Relaxed structures from a DFT study of a free-standing 3.98 nm thick (0001) film of MoP (P-6m2); 25 atomic layers, both faces Mo-terminated

They can include metastable forms, forms that only their symmetry keeps from distorting, and reference structures, such as a clean host or a free molecule. Many lattices were held, and may come from another functional.

A film (13 Mo and 12 P atoms), relaxed in PBEsol:
25
Lattice="3.2359 0 0 1.618 2.8024 0 0 0 53.2" pbc="T T F"
Mo 0 0 7.765
P 1.618 0.934 9.154
Mo 0 0 10.812
P 1.618 0.934 12.376
Mo 0 0 13.97
P 1.618 0.934 15.547
Mo 0 0 17.129
P 1.618 0.934 18.71
Mo 0 0 20.288
P 1.618 0.934 21.869
Mo 0 0 23.445
P 1.618 0.934 25.025
Mo 0 0 26.6
P 1.618 0.934 28.175
Mo 0 0 29.755
P 1.618 0.934 31.331
Mo 0 0 32.912
P 1.618 0.934 34.49
Mo 0 0 36.071
P 1.618 0.934 37.653
Mo 0 0 39.23
P 1.618 0.934 40.824
Mo 0 0 42.388
P 1.618 0.934 44.046
Mo 0 0 45.435

A film (13 Mo and 12 P atoms), relaxed in r2SCAN:
25
Lattice="3.2359 0 0 1.618 2.8024 0 0 0 53.2" pbc="T T F"
Mo 0 0 7.603
P 1.618 0.934 8.996
Mo 0 0 10.681
P 1.618 0.934 12.257
Mo 0 0 13.869
P 1.618 0.934 15.462
Mo 0 0 17.055
P 1.618 0.934 18.648
Mo 0 0 20.238
P 1.618 0.934 21.83
Mo 0 0 23.419
P 1.618 0.934 25.01
Mo 0 0 26.6
P 1.618 0.934 28.19
Mo 0 0 29.781
P 1.618 0.934 31.37
Mo 0 0 32.962
P 1.618 0.934 34.552
Mo 0 0 36.145
P 1.618 0.934 37.738
Mo 0 0 39.331
P 1.618 0.934 40.943
Mo 0 0 42.519
P 1.618 0.934 44.204
Mo 0 0 45.597
